Relaxed crystal structures

LiReGa2 (Fm-3m), relaxed in r2SCAN:
{"group": "Fm-3m", "cell": {"a": 6.079}, "sites": [["Li", "4b", 0.5, 0.5, 0.5], ["Re", "4a", 0, 0, 0], ["Ga", "8c", 0.25, 0.25, 0.25]]}

LiOsGa2 (Fm-3m), relaxed in r2SCAN:
{"group": "Fm-3m", "cell": {"a": 6.028}, "sites": [["Li", "4b", 0.5, 0.5, 0.5], ["Os", "4a", 0, 0, 0], ["Ga", "8c", 0.25, 0.25, 0.25]]}

LiTi2Ga (Fm-3m), relaxed in r2SCAN:
{"group": "Fm-3m", "cell": {"a": 6.315}, "sites": [["Li", "4b", 0.5, 0.5, 0.5], ["Ga", "4a", 0, 0, 0], ["Ti", "8c", 0.25, 0.25, 0.25]]}

LiIr2Ga (Fm-3m), relaxed in PBEsol:
{"group": "Fm-3m", "cell": {"a": 5.887}, "sites": [["Li", "4b", 0.5, 0.5, 0.5], ["Ga", "4a", 0, 0, 0], ["Ir", "8c", 0.25, 0.25, 0.25]]}

LiLa2Ga (Fm-3m), relaxed in r2SCAN:
{"group": "Fm-3m", "cell": {"a": 7.605}, "sites": [["Li", "4b", 0.5, 0.5, 0.5], ["Ga", "4a", 0, 0, 0], ["La", "8c", 0.25, 0.25, 0.25]]}

LiY2Ga (Fm-3m), relaxed in PBEsol:
{"group": "Fm-3m", "cell": {"a": 7.126}, "sites": [["Li", "4b", 0.5, 0.5, 0.5], ["Ga", "4a", 0, 0, 0], ["Y", "8c", 0.25, 0.25, 0.25]]}

LiGa2Al (P4/mmm), relaxed in PBEsol:
{"group": "P4/mmm", "cell": {"a": 4.004, "c": 3.906}, "sites": [["Li", "1a", 0, 0, 0], ["Al", "1c", 0.5, 0.5, 0], ["Ga", "2e", 0, 0.5, 0.5]]}

LiZrGa2 (Fm-3m), relaxed in PBEsol:
{"group": "Fm-3m", "cell": {"a": 6.462}, "sites": [["Li", "4b", 0.5, 0.5, 0.5], ["Zr", "4a", 0, 0, 0], ["Ga", "8c", 0.25, 0.25, 0.25]]}

Li2OsGa2 (R-3m), relaxed in r2SCAN:
{"group": "R-3m", "cell": {"a": 4.152, "c": 14.222}, "sites": [["Os", "3a", 0, 0, 0], ["Li", "6c", 0, 0, 0.2], ["Ga", "6c", 0, 0, 0.3929]]}

Li2IrGa3 (P-3m1), relaxed in r2SCAN:
{"group": "P-3m1", "cell": {"a": 4.295, "c": 5.18}, "sites": [["Ir", "1a", 0, 0, 0], ["Ga", "1b", 0, 0, 0.5], ["Ga", "2d", "1/3", "2/3", 0.1767], ["Li", "2d", "1/3", "2/3", 0.6975]]}
